Relaxed structures from a DFT study of these cases:
- a Ga dangling bond (backed by three As) with added H near the interface of HfO2 on GaAs(110)
- a Ga dangling bond (backed by three As) near the interface of HfO2 on GaAs(110)

They can include metastable forms and reference structures, such as a clean host or a free molecule. Learned potentials proposed many of the starting structures, and made any amorphous part.

A periodic cell (As48Ga48H3Hf39O78, charge -1), relaxed in r2SCAN:
216
Lattice="11.3358 0 0 0 12.0234 0 -0.0142 0.5917 27.5038" pbc="T T T"
As 7.04 0.133 0.012
Ga 8.211 2.28 0.141
As 1.244 0.16 0.243
As 6.894 4.383 0.304
As 1.303 4.014 0.404
Ga 8.685 10.393 0.496
Ga 8.481 6.19 0.635
Ga 2.607 10.196 0.559
As 1.284 8.091 0.716
As 7.315 8.346 0.666
Ga 2.569 6.005 0.794
Ga 5.816 0.24 2.213
As 9.82 2.193 2.202
Ga 0.036 0.245 2.347
As 4.263 2.154 2.35
Ga 11.312 4.114 2.417
Ga 5.643 4.166 2.433
As 4.287 10.272 2.353
As 4.297 6.208 2.484
Ga 5.657 8.256 2.499
As 9.934 6.161 2.568
As 9.96 10.272 2.563
Ga 11.239 8.214 2.693
Ga 8.508 2.171 4.301
As 1.433 0.239 4.401
As 7.073 0.182 4.354
Ga 2.947 2.179 4.405
As 1.46 4.16 4.391
As 7.081 4.17 4.43
Ga 2.859 10.262 4.387
Ga 2.848 6.194 4.473
Ga 8.461 6.181 4.508
As 1.465 8.222 4.547
As 7.079 8.214 4.493
Ga 8.487 10.231 4.501
As 9.927 2.194 6.337
Ga 0.026 0.203 6.427
Ga 5.684 0.19 6.372
Ga 0.031 4.188 6.379
Ga 5.679 4.177 6.446
As 4.245 10.224 6.425
As 4.265 2.18 6.476
As 4.272 6.192 6.482
As 9.937 6.196 6.465
Ga 0.018 8.207 6.523
Ga 5.66 8.218 6.475
As 9.945 10.213 6.484
Ga 8.516 2.193 8.351
As 1.454 4.196 8.381
Ga 2.835 10.226 8.442
As 7.114 12.195 8.369
As 1.406 0.192 8.482
Ga 2.847 2.176 8.471
As 7.09 4.191 8.454
Ga 2.866 6.198 8.493
Ga 8.511 6.199 8.46
As 1.448 8.194 8.513
As 7.093 8.215 8.471
Ga 8.545 10.2 8.496
As 9.973 2.211 10.337
Ga 5.677 12.2 10.345
Ga 0.063 4.207 10.367
Ga 5.634 4.185 10.445
As 4.239 2.164 10.491
As 4.262 6.215 10.523
As 9.931 6.183 10.458
Ga 0.056 8.152 10.532
Ga 5.651 8.243 10.456
As 4.201 10.227 10.469
As 9.995 10.168 10.513
Ga 0.023 12.216 10.537
As 7.276 12.191 12.217
Ga 8.498 2.283 12.256
As 1.521 4.177 12.336
As 7.031 4.199 12.446
Ga 8.388 6.221 12.367
As 7.025 8.237 12.463
Ga 8.572 10.129 12.503
Ga 2.741 10.218 12.495
Ga 2.912 2.138 12.59
As 1.457 8.121 12.576
As 1.365 12.239 12.642
Ga 2.974 6.15 12.652
Ga 5.673 12.113 13.945
As 10.017 2.337 14.21
Ga 11.324 4.498 14.156
As 9.67 6.242 14.42
Ga 11.18 8.195 14.426
As 4.156 10.237 14.415
Ga 5.695 4.166 14.534
Ga 5.647 8.251 14.516
As 4.338 2.072 14.581
Ga 11.127 12.227 14.635
As 9.794 10.192 14.689
As 4.296 6.188 14.758
H 8.964 2.397 15.297
O 1.16 5.053 15.437
O 6.495 11.69 15.599
H 6.597 8.48 15.734
O 7.027 4.131 15.961
O 0.404 8.019 16.325
O 0.083 0.722 16.52
Hf 4.369 11.933 16.627
Hf 8.331 5.624 16.748
Hf 1.563 6.254 16.839
O 8.662 7.896 17.226
O 9.07 3.827 17.313
Hf 10.242 9.068 17.344
O 6.53 6.305 17.436
Hf 7.237 11.62 17.39
O 3.081 1.193 17.48
O 5.855 1.202 17.475
O 2.736 10.754 17.488
Hf 6.925 2.874 17.627
O 3.235 7.493 17.638
O 8.527 1.32 17.689
Hf 10.39 2.337 17.657
O 2.888 4.923 17.724
O 5.091 3.788 17.849
O 5.376 10.516 17.774
O 8.985 10.666 17.822
Hf 4.64 5.947 18.024
O 0.227 5.535 18.054
Hf 1.295 12.189 18.068
O 1.081 2.47 18.211
Hf 3.211 3.024 18.395
Hf 3.709 9.296 18.488
O 0.076 10.417 18.68
O 8.714 5.954 18.758
Hf 7.417 7.573 18.948
O 10.807 0.933 19.137
O 10.632 7.94 19.062
O 5.28 7.764 19.238
O 7.246 11.794 19.495
Hf 9.321 11.697 19.621
O 7.161 3.227 19.663
O 10.416 3.462 19.681
Hf 10.547 5.935 19.657
O 2.158 9.069 19.87
O 7.704 9.283 19.887
O 1.932 0.672 19.99
O 4.351 2.143 20.039
O 4.938 5.231 19.98
O 2.26 3.747 20.064
O 4.212 10.361 20.225
Hf 0.722 2.41 20.446
Hf 0.169 9.15 20.387
Hf 6.283 10.477 20.663
O 7.252 6.827 20.845
Hf 8.78 3.395 20.947
O 8.925 1.249 20.981
Hf 5.534 3.447 20.98
O 0.677 6.39 21.043
O 10.139 10.601 21.095
Hf 3.493 0.589 21.248
O 9.414 5.286 21.245
Hf 5.261 6.778 21.29
O 3.291 7.061 21.452
Hf 2.259 5.163 21.579
O 5.427 12.104 21.618
O 10.05 8.035 21.691
Hf 3.131 9.158 21.754
O 5.298 8.816 21.885
O 0.154 1.277 22.087
O 0.868 3.7 22.108
O 7.224 4.339 22.131
O 4.12 4.296 22.244
O 1.146 8.913 22.241
O 7.538 10.855 22.343
O 2.892 1.877 22.568
Hf 8.183 6.261 22.605
O 3.058 11.057 22.573
O 5.93 2.316 22.711
Hf 9.2 9.571 22.755
Hf 9.66 0.878 22.88
O 9.325 2.983 22.863
Hf 0.203 7.243 23.086
O 5.877 6.499 23.202
O 1.775 5.881 23.395
O 7.743 8.266 23.352
Hf 6.255 12.273 23.416
O 9.995 6.048 23.64
Hf 0.918 2.424 23.748
O 10.013 11.135 23.814
Hf 5.799 8.644 23.931
O 3.536 8.803 23.943
Hf 4.229 3.047 23.974
Hf 7.615 3.187 24.036
O 7.907 1.137 24.06
O 10.265 8.596 24.186
O 5.537 10.6 24.306
O 4.585 0.958 24.484
O 7.816 5.329 24.506
O 10.696 1.442 24.62
Hf 3.398 11.395 24.568
O 1.709 12.454 24.651
O 2.414 3.226 24.793
O 4.01 5.045 24.796
O 0.174 4.212 24.887
O 5.928 3.529 25.022
Hf 5.818 5.677 25.234
O 0.884 7.276 25.174
Hf 2.028 5.245 25.327
O 0.958 9.885 25.33
Hf 9.831 5.093 25.418
Hf 11.307 11.681 25.436
O 5.696 7.62 25.581
Hf 2.549 8.54 25.679
O 8.823 3.377 25.801
Hf 10.727 8.586 26.102
O 3.416 10.32 26.309
O 3.121 6.779 26.427
O 9.712 6.82 26.572
O 9.983 10.421 26.601
H 6.403 8.928 26.973
Ga 3.184 2.626 27.476

A periodic cell (As48Ga48H3Hf39O78, charge -1), relaxed in r2SCAN:
216
Lattice="11.3358 0 0 0 12.0234 0 -0.0142 0.5917 27.5038" pbc="T T T"
Ga 8.209 2.289 0.144
As 1.141 0.039 0.194
As 0.93 4.227 0.276
As 6.899 4.398 0.292
Ga 8.7 10.381 0.476
Ga 8.458 6.223 0.605
Ga 2.614 10.187 0.556
As 1.25 8.126 0.704
As 7.279 8.365 0.656
Ga 2.471 6.03 0.78
Ga 1.892 2.151 1.435
Ga 5.841 0.22 2.162
As 4.32 2.171 2.248
As 9.762 2.203 2.215
Ga 0.034 0.301 2.377
Ga 5.661 4.197 2.414
As 4.269 10.284 2.359
Ga 11.2 4.157 2.485
As 4.229 6.184 2.462
Ga 5.605 8.245 2.476
As 9.865 6.218 2.578
As 9.942 10.301 2.565
Ga 11.211 8.245 2.694
As 7.037 0.177 4.344
Ga 2.933 2.168 4.318
Ga 8.462 2.168 4.312
As 1.423 0.219 4.428
As 1.438 4.162 4.383
As 7.057 4.186 4.436
Ga 2.844 10.252 4.405
Ga 2.817 6.194 4.482
Ga 8.419 6.206 4.525
As 1.443 8.223 4.543
As 7.022 8.215 4.486
Ga 8.449 10.221 4.481
As 9.91 2.188 6.333
Ga 0.007 0.189 6.443
Ga 5.658 0.196 6.367
As 4.238 2.186 6.433
Ga 0.011 4.187 6.379
Ga 5.654 4.179 6.447
As 4.23 10.224 6.437
As 4.251 6.195 6.481
As 9.921 6.2 6.463
Ga 0 8.213 6.522
Ga 5.637 8.221 6.486
As 9.913 10.207 6.472
Ga 8.504 2.191 8.348
Ga 2.835 2.175 8.446
As 1.437 4.195 8.377
As 7.077 4.188 8.448
Ga 2.817 10.228 8.448
As 7.099 12.196 8.359
As 1.39 0.194 8.492
Ga 2.847 6.199 8.49
Ga 8.5 6.195 8.46
As 1.432 8.196 8.51
As 7.081 8.21 8.472
Ga 8.528 10.198 8.491
As 9.962 2.209 10.336
Ga 5.668 12.2 10.338
Ga 0.054 4.202 10.368
Ga 5.625 4.182 10.441
As 4.228 2.162 10.473
As 4.252 6.212 10.517
As 9.923 6.179 10.457
Ga 0.044 8.152 10.53
Ga 5.64 8.24 10.456
As 4.193 10.226 10.469
As 9.985 10.169 10.508
Ga 0.015 12.217 10.546
As 7.271 12.189 12.209
Ga 8.491 2.281 12.256
As 1.516 4.173 12.336
As 7.024 4.197 12.444
Ga 8.383 6.217 12.366
As 7.02 8.233 12.461
Ga 8.568 10.127 12.501
Ga 2.739 10.216 12.497
Ga 2.911 2.136 12.582
Ga 2.97 6.146 12.647
As 1.455 8.12 12.569
As 1.363 12.237 12.645
Ga 5.676 12.108 13.941
As 10.011 2.33 14.21
Ga 11.321 4.489 14.159
As 9.672 6.239 14.417
Ga 11.185 8.19 14.423
As 4.158 10.233 14.415
Ga 5.7 4.164 14.537
Ga 5.646 8.245 14.516
As 4.342 2.069 14.575
Ga 11.131 12.225 14.638
As 9.797 10.189 14.688
As 4.292 6.184 14.756
H 8.958 2.392 15.295
O 1.156 5.035 15.445
O 6.506 11.684 15.595
H 6.598 8.469 15.734
O 7.04 4.13 15.962
O 0.421 8.009 16.317
O 0.101 0.723 16.521
Hf 4.389 11.928 16.623
Hf 8.348 5.62 16.75
Hf 1.584 6.245 16.833
O 8.681 7.892 17.23
O 9.087 3.821 17.315
Hf 10.264 9.065 17.337
O 6.55 6.302 17.443
Hf 7.256 11.614 17.385
O 3.104 1.189 17.478
O 5.879 1.199 17.468
O 2.76 10.751 17.487
Hf 6.949 2.87 17.626
O 3.259 7.488 17.641
O 8.553 1.312 17.698
Hf 10.416 2.335 17.662
O 2.914 4.916 17.715
O 5.399 10.511 17.771
O 9.002 10.659 17.823
O 5.117 3.783 17.857
Hf 4.661 5.944 18.029
O 0.258 5.534 18.064
Hf 1.317 12.187 18.067
O 1.104 2.467 18.211
Hf 3.235 3.019 18.391
Hf 3.735 9.294 18.486
O 0.108 10.412 18.663
O 8.738 5.948 18.761
Hf 7.444 7.571 18.956
O 10.833 0.93 19.14
O 10.66 7.937 19.054
O 5.307 7.764 19.243
O 7.262 11.792 19.491
Hf 9.336 11.702 19.614
O 7.187 3.224 19.663
O 10.447 3.462 19.69
Hf 10.57 5.936 19.661
O 2.185 9.067 19.865
O 7.727 9.28 19.901
O 1.959 0.671 19.991
O 4.376 2.135 20.042
O 4.96 5.229 19.985
O 2.287 3.744 20.059
O 4.232 10.37 20.225
Hf 0.194 9.15 20.375
Hf 0.75 2.407 20.456
Hf 6.303 10.478 20.667
Hf 8.803 3.398 20.949
O 7.282 6.821 20.851
O 8.953 1.252 20.98
Hf 5.563 3.442 20.974
O 0.705 6.372 21.047
O 10.159 10.591 21.073
Hf 3.522 0.576 21.247
O 9.444 5.283 21.255
Hf 5.293 6.779 21.292
O 3.319 7.058 21.451
Hf 2.293 5.156 21.573
O 5.453 12.105 21.63
O 10.072 8.017 21.675
Hf 3.152 9.152 21.751
O 5.32 8.816 21.888
O 0.195 1.274 22.094
O 0.943 3.675 22.131
O 7.247 4.34 22.135
O 4.147 4.288 22.243
O 1.168 8.906 22.229
O 7.55 10.849 22.344
O 2.94 1.865 22.587
Hf 8.215 6.253 22.62
O 3.086 11.049 22.574
O 5.964 2.313 22.712
Hf 9.213 9.563 22.727
Hf 9.696 0.896 22.877
O 9.344 2.988 22.863
Hf 0.226 7.232 23.075
O 5.904 6.497 23.202
O 1.82 5.873 23.396
O 7.766 8.259 23.355
Hf 6.286 12.274 23.428
O 10.033 6.029 23.662
Hf 1.005 2.387 23.783
O 10.016 11.131 23.782
Hf 5.821 8.636 23.933
O 3.556 8.798 23.944
Hf 4.268 3.042 23.955
O 7.939 1.139 24.067
Hf 7.65 3.194 24.05
O 10.29 8.598 24.151
O 5.56 10.594 24.308
O 4.615 0.952 24.51
O 7.842 5.32 24.517
O 10.743 1.434 24.609
Hf 3.433 11.375 24.571
O 1.74 12.429 24.639
O 0.247 4.163 24.844
O 4.048 5.033 24.798
O 2.51 3.152 24.915
O 5.95 3.502 25.043
Hf 5.858 5.671 25.237
O 0.893 7.271 25.155
Hf 2.067 5.216 25.306
O 0.986 9.865 25.298
Hf 11.319 11.638 25.39
Hf 9.924 5.071 25.452
O 5.687 7.61 25.581
Hf 2.559 8.521 25.671
O 8.875 3.385 25.815
Hf 10.724 8.567 26.074
O 3.429 10.3 26.314
O 3.1 6.747 26.444
O 9.664 6.858 26.541
O 9.974 10.397 26.561
H 6.371 8.973 26.961
As 7.052 0.714 27.476

A periodic cell (As48Ga48H3Hf39O78, net moment 1 μB), relaxed in r2SCAN:
216
Lattice="11.3358 0 0 0 12.0234 0 -0.0142 0.5917 27.5038" pbc="T T T"
Ga 8.22 2.278 0.121
As 1.166 0.034 0.26
As 6.902 4.382 0.279
As 1.09 4.187 0.377
Ga 8.694 10.371 0.468
Ga 8.477 6.191 0.608
As 7.304 8.339 0.643
Ga 2.649 10.153 0.573
As 1.263 8.107 0.713
Ga 2.565 6.051 0.801
Ga 2.156 2.111 1.151
Ga 5.853 0.183 2.163
As 9.793 2.193 2.208
As 4.329 2.153 2.315
Ga 11.33 0.242 2.408
Ga 5.672 4.214 2.402
As 4.29 10.262 2.37
Ga 11.216 4.152 2.503
As 4.277 6.209 2.492
Ga 5.662 8.247 2.491
As 9.88 6.201 2.578
As 9.928 10.263 2.561
Ga 11.232 8.225 2.703
As 7.048 0.183 4.342
Ga 8.487 2.166 4.31
As 1.424 0.223 4.418
Ga 2.925 2.169 4.378
As 1.448 4.161 4.393
As 7.061 4.168 4.427
Ga 2.852 10.25 4.41
Ga 2.833 6.196 4.494
Ga 8.43 6.189 4.528
As 7.052 8.213 4.501
Ga 8.46 10.227 4.502
As 1.452 8.22 4.553
As 9.913 2.189 6.336
Ga 0.01 0.197 6.448
Ga 5.668 0.19 6.372
As 4.251 2.182 6.45
Ga 0.017 4.182 6.392
Ga 5.664 4.179 6.449
As 4.235 10.224 6.438
As 4.259 6.192 6.489
As 9.925 6.192 6.466
Ga 0.001 8.208 6.531
Ga 5.644 8.219 6.491
As 9.925 10.211 6.479
Ga 8.505 2.191 8.355
As 1.443 4.195 8.383
As 7.08 4.188 8.449
As 7.103 12.195 8.362
As 1.394 0.192 8.489
Ga 2.833 2.174 8.459
Ga 2.851 6.199 8.501
Ga 8.501 6.194 8.464
As 1.434 8.194 8.513
As 7.084 8.211 8.475
Ga 2.819 10.225 8.453
Ga 8.532 10.198 8.499
As 9.963 2.209 10.337
Ga 5.667 12.198 10.341
Ga 0.053 4.204 10.372
Ga 5.623 4.183 10.443
As 4.23 2.162 10.476
As 4.254 6.213 10.523
As 9.923 6.18 10.458
Ga 0.044 8.151 10.534
Ga 5.641 8.241 10.461
As 4.193 10.225 10.47
As 9.986 10.168 10.51
Ga 0.012 12.216 10.546
As 7.269 12.189 12.209
Ga 8.487 2.281 12.256
As 1.516 4.175 12.336
As 7.022 4.198 12.442
Ga 8.379 6.218 12.366
As 7.019 8.235 12.464
Ga 8.565 10.127 12.502
Ga 2.735 10.216 12.499
Ga 2.906 2.137 12.584
As 1.453 8.12 12.57
As 1.361 12.237 12.641
Ga 2.967 6.147 12.653
Ga 5.67 12.108 13.938
As 10.008 2.333 14.208
Ga 11.317 4.49 14.156
As 9.669 6.241 14.414
Ga 11.179 8.194 14.419
As 4.152 10.234 14.416
Ga 5.692 4.166 14.533
Ga 5.643 8.249 14.519
As 4.337 2.07 14.573
Ga 11.126 12.227 14.633
As 9.793 10.192 14.686
As 4.291 6.187 14.759
H 8.957 2.391 15.295
O 1.153 5.038 15.441
O 6.497 11.686 15.595
H 6.593 8.476 15.738
O 7.032 4.133 15.958
O 0.414 8.013 16.315
O 0.094 0.727 16.519
Hf 4.382 11.933 16.621
Hf 8.34 5.621 16.741
Hf 1.577 6.251 16.825
O 8.675 7.899 17.222
O 9.079 3.825 17.313
Hf 10.257 9.069 17.331
O 6.543 6.307 17.439
Hf 7.249 11.619 17.382
O 3.099 1.195 17.479
O 5.872 1.203 17.468
O 2.749 10.757 17.485
Hf 6.941 2.874 17.62
O 3.251 7.495 17.639
O 8.548 1.316 17.696
Hf 10.408 2.338 17.652
O 2.905 4.921 17.712
O 5.391 10.518 17.778
O 8.993 10.661 17.819
O 5.11 3.788 17.861
Hf 4.651 5.95 18.019
O 0.253 5.537 18.059
Hf 1.311 12.197 18.065
O 1.098 2.472 18.21
Hf 3.225 3.026 18.388
Hf 3.723 9.302 18.481
O 0.089 10.425 18.671
O 8.732 5.956 18.752
Hf 7.439 7.578 18.94
O 10.828 0.941 19.14
O 10.653 7.943 19.054
O 5.297 7.77 19.241
O 7.262 11.799 19.492
Hf 9.337 11.703 19.603
O 7.178 3.227 19.661
O 10.441 3.469 19.688
Hf 10.563 5.939 19.651
O 2.173 9.072 19.866
O 7.716 9.282 19.899
O 1.948 0.676 19.994
O 4.362 2.14 20.048
O 4.937 5.234 19.986
O 2.273 3.75 20.059
O 4.217 10.38 20.225
Hf 0.182 9.16 20.372
Hf 0.741 2.412 20.452
Hf 6.294 10.485 20.653
O 7.271 6.823 20.838
Hf 8.795 3.398 20.937
O 8.951 1.257 20.979
Hf 5.551 3.453 20.965
O 0.69 6.375 21.053
O 10.148 10.601 21.081
Hf 3.512 0.58 21.246
O 9.429 5.286 21.241
Hf 5.28 6.797 21.272
O 3.307 7.065 21.457
Hf 2.287 5.16 21.567
O 5.444 12.108 21.628
O 10.061 8.027 21.679
Hf 3.14 9.161 21.746
O 5.307 8.827 21.885
O 0.191 1.279 22.101
O 0.939 3.68 22.14
O 7.235 4.338 22.127
O 4.13 4.278 22.244
O 1.156 8.915 22.234
O 7.542 10.848 22.345
O 2.926 1.859 22.602
Hf 8.201 6.256 22.595
O 3.075 11.055 22.578
O 5.956 2.314 22.715
Hf 9.205 9.568 22.728
Hf 9.691 0.903 22.869
O 9.336 2.993 22.862
Hf 0.219 7.239 23.066
O 5.893 6.499 23.189
O 7.758 8.261 23.348
O 1.809 5.882 23.395
Hf 6.28 12.269 23.421
O 10.021 6.035 23.636
Hf 0.999 2.393 23.782
O 10.029 11.136 23.787
Hf 5.818 8.643 23.922
O 3.547 8.81 23.946
Hf 4.253 3.039 23.951
Hf 7.619 3.185 24.022
O 7.933 1.137 24.06
O 10.272 8.596 24.166
O 5.554 10.596 24.314
O 4.611 0.954 24.514
O 7.835 5.317 24.498
O 10.738 1.441 24.616
Hf 3.434 11.377 24.568
O 1.734 12.427 24.667
O 4.032 5.039 24.785
O 2.496 3.159 24.929
O 0.232 4.183 24.877
O 5.934 3.511 25.038
Hf 5.844 5.678 25.207
O 0.888 7.266 25.168
Hf 2.061 5.229 25.296
O 0.972 9.861 25.315
Hf 9.873 5.07 25.402
Hf 11.305 11.643 25.38
O 5.685 7.613 25.571
Hf 2.557 8.525 25.665
O 8.849 3.373 25.8
Hf 10.728 8.562 26.076
O 3.421 10.303 26.319
O 3.106 6.753 26.44
O 9.712 6.803 26.556
O 9.993 10.41 26.579
H 6.38 8.931 26.958
As 7.05 0.709 27.476

A periodic cell (As48Ga48H3Hf39O78, charge +1), relaxed in r2SCAN:
216
Lattice="11.3358 0 0 0 12.0234 0 -0.0142 0.5917 27.5038" pbc="T T T"
Ga 8.212 2.272 0.095
As 1.211 0.05 0.317
As 6.897 4.372 0.272
As 1.214 4.121 0.446
Ga 8.694 10.364 0.458
Ga 8.497 6.161 0.606
As 7.33 8.316 0.633
Ga 2.683 10.124 0.587
As 1.273 8.088 0.72
Ga 2.456 2.079 0.787
Ga 2.621 6.055 0.814
Ga 5.863 0.147 2.167
As 9.792 2.185 2.205
As 4.325 2.126 2.339
Ga 5.671 4.219 2.392
As 4.309 10.236 2.384
Ga 11.305 0.23 2.451
Ga 11.234 4.12 2.532
As 4.305 6.219 2.512
Ga 5.706 8.24 2.499
As 9.936 10.244 2.547
As 9.909 6.174 2.567
Ga 11.252 8.209 2.709
As 7.055 0.18 4.342
Ga 8.496 2.16 4.319
As 1.422 0.212 4.434
Ga 2.893 2.168 4.425
As 7.058 4.149 4.417
As 1.451 4.168 4.419
Ga 2.862 10.239 4.418
Ga 2.848 6.2 4.506
Ga 8.446 6.165 4.52
As 7.085 8.205 4.504
Ga 8.478 10.23 4.509
As 1.455 8.215 4.565
As 9.912 2.187 6.344
Ga 5.674 0.177 6.376
As 4.262 2.176 6.449
Ga 0.013 4.179 6.417
As 4.24 10.216 6.44
Ga 0.004 0.197 6.469
Ga 5.669 4.18 6.45
As 4.268 6.191 6.497
As 9.922 6.183 6.467
Ga -0.002 8.2 6.54
Ga 5.658 8.214 6.491
As 9.93 10.209 6.486
Ga 8.501 2.188 8.366
As 1.448 4.194 8.392
As 7.102 12.192 8.365
As 1.397 0.186 8.494
Ga 2.83 2.17 8.464
As 7.077 4.184 8.451
Ga 2.853 6.198 8.512
Ga 8.497 6.191 8.47
As 1.432 8.189 8.516
As 7.085 8.209 8.479
Ga 2.82 10.217 8.46
Ga 8.531 10.195 8.507
As 9.964 2.208 10.339
Ga 5.663 12.195 10.345
Ga 0.051 4.202 10.379
Ga 5.618 4.182 10.447
As 4.23 2.159 10.475
As 4.253 6.213 10.53
As 9.921 6.177 10.458
Ga 0.04 8.148 10.54
Ga 5.639 8.24 10.466
As 4.191 10.222 10.474
As 9.985 10.166 10.512
Ga 0.009 12.214 10.552
As 7.266 12.188 12.209
Ga 8.484 2.28 12.257
As 1.513 4.174 12.339
As 7.02 4.197 12.44
Ga 8.374 6.217 12.366
As 7.017 8.234 12.466
Ga 8.559 10.128 12.504
Ga 2.73 10.215 12.504
Ga 2.9 2.136 12.584
As 1.449 8.12 12.572
As 1.358 12.236 12.642
Ga 2.961 6.148 12.66
Ga 5.663 12.108 13.936
As 10.004 2.335 14.207
Ga 11.312 4.492 14.156
As 9.665 6.242 14.411
Ga 11.172 8.197 14.417
As 4.148 10.234 14.419
Ga 5.686 4.166 14.529
Ga 5.641 8.253 14.521
As 4.333 2.071 14.57
Ga 11.119 12.229 14.632
As 9.786 10.195 14.685
As 4.291 6.189 14.761
H 8.947 2.39 15.29
O 1.15 5.045 15.435
O 6.487 11.69 15.596
H 6.593 8.482 15.737
O 7.024 4.136 15.957
O 0.409 8.019 16.313
O 0.087 0.732 16.519
Hf 4.377 11.94 16.62
Hf 8.333 5.623 16.735
Hf 1.571 6.258 16.819
O 8.67 7.905 17.215
O 9.073 3.83 17.312
Hf 10.25 9.074 17.326
O 6.537 6.314 17.438
Hf 7.243 11.624 17.38
O 3.094 1.202 17.479
O 5.866 1.208 17.469
O 2.74 10.764 17.484
Hf 10.402 2.342 17.645
Hf 6.936 2.877 17.618
O 3.245 7.503 17.636
O 8.544 1.32 17.695
O 2.899 4.926 17.707
O 5.386 10.524 17.785
O 8.986 10.664 17.818
O 5.105 3.793 17.868
Hf 4.643 5.957 18.01
O 0.249 5.543 18.054
Hf 1.306 12.207 18.063
O 1.093 2.477 18.211
Hf 3.218 3.034 18.384
Hf 3.713 9.311 18.476
O 8.727 5.964 18.746
O 0.076 10.436 18.677
Hf 7.437 7.586 18.928
O 10.823 0.952 19.141
O 10.645 7.95 19.054
O 5.289 7.778 19.241
O 7.262 11.81 19.494
Hf 10.557 5.943 19.642
Hf 9.337 11.707 19.596
O 7.171 3.232 19.66
O 10.437 3.479 19.69
O 2.163 9.078 19.866
O 7.705 9.287 19.899
O 1.939 0.683 19.998
O 4.914 5.242 19.989
O 4.35 2.146 20.054
O 2.262 3.758 20.056
O 4.203 10.394 20.224
Hf 0.733 2.419 20.449
Hf 0.173 9.17 20.367
Hf 6.285 10.496 20.641
O 7.263 6.827 20.828
Hf 8.789 3.402 20.93
O 8.95 1.264 20.982
Hf 5.541 3.464 20.956
O 0.678 6.378 21.056
O 10.138 10.609 21.085
Hf 3.505 0.584 21.245
O 9.418 5.291 21.234
Hf 5.272 6.817 21.253
O 3.298 7.075 21.462
Hf 2.285 5.167 21.558
O 5.437 12.113 21.629
O 10.05 8.035 21.682
Hf 3.128 9.17 21.741
O 5.296 8.841 21.884
O 0.19 1.287 22.109
O 7.225 4.339 22.121
O 0.944 3.685 22.151
O 4.115 4.269 22.247
O 1.144 8.925 22.236
O 7.537 10.852 22.347
O 2.918 1.855 22.62
Hf 8.192 6.263 22.576
O 3.067 11.061 22.583
O 5.949 2.317 22.718
Hf 9.199 9.576 22.727
Hf 9.688 0.915 22.866
O 9.331 3.002 22.865
Hf 0.213 7.246 23.055
O 5.883 6.507 23.178
O 7.753 8.265 23.344
O 1.803 5.894 23.391
Hf 6.278 12.269 23.417
O 10.013 6.041 23.619
Hf 1.002 2.394 23.784
O 10.044 11.144 23.788
Hf 4.244 3.036 23.947
Hf 5.816 8.651 23.913
O 3.539 8.823 23.95
Hf 7.597 3.182 24.002
O 7.929 1.139 24.059
O 10.258 8.6 24.177
O 5.551 10.6 24.32
O 4.611 0.955 24.522
O 7.825 5.317 24.483
O 10.74 1.45 24.625
Hf 3.438 11.377 24.566
O 1.733 12.424 24.69
O 4.019 5.043 24.773
O 0.229 4.201 24.901
O 2.493 3.158 24.96
O 5.922 3.52 25.038
Hf 5.834 5.686 25.178
O 0.884 7.265 25.176
Hf 2.058 5.244 25.278
O 0.966 9.858 25.332
Hf 9.845 5.069 25.368
Hf 11.295 11.648 25.37
O 5.674 7.616 25.564
Hf 2.557 8.529 25.662
O 8.831 3.368 25.792
Hf 10.731 8.558 26.075
O 3.418 10.304 26.326
O 3.098 6.75 26.441
O 9.744 6.764 26.561
O 10.013 10.424 26.592
H 6.402 8.889 26.951
As 7.045 0.701 27.477
